Relaxed crystal structures

Ra2YPaO6 (I4/m), relaxed in r2SCAN:
{"group": "I4/m", "cell": {"a": 6.234, "c": 8.908}, "sites": [["Ra", "4d", 0, 0.5, 0.25], ["Y", "2a", 0, 0, 0], ["Pa", "2b", 0, 0, 0.5], ["O", "4e", 0, 0, 0.2545], ["O", "8h", 0.2907, 0.2189, 0]]}

Ra2YPaO6 (I4/m), relaxed in HSE06:
{"group": "I4/m", "cell": {"a": 6.216, "c": 8.879}, "sites": [["Ra", "4d", 0, 0.5, 0.25], ["Y", "2a", 0, 0, 0], ["Pa", "2b", 0, 0, 0.5], ["O", "4e", 0, 0, 0.2551], ["O", "8h", 0.2918, 0.2189, 0]]}

Ra2YPaO6 (P4/mnc), relaxed in r2SCAN:
{"group": "P4/mnc", "cell": {"a": 6.246, "c": 8.898}, "sites": [["Ra", "4d", 0, 0.5, 0.25], ["Y", "2a", 0, 0, 0], ["Pa", "2b", 0, 0, 0.5], ["O", "4e", 0, 0, 0.2544], ["O", "8h", 0.2821, 0.2271, 0]]}

Ra2YPaO6 (C2/m), relaxed in r2SCAN:
{"group": "I2/m", "cell": {"a": 6.281, "b": 6.25, "c": 8.821, "beta": 90.01}, "sites": [["Ra", "4i", 0.4974, 0, 0.2501], ["Y", "2a", 0, 0, 0], ["Pa", "2c", 0, 0, 0.5], ["O", "4i", 0.9502, 0, 0.2549], ["O", "8j", 0.2548, 0.2545, 0.0263]]}
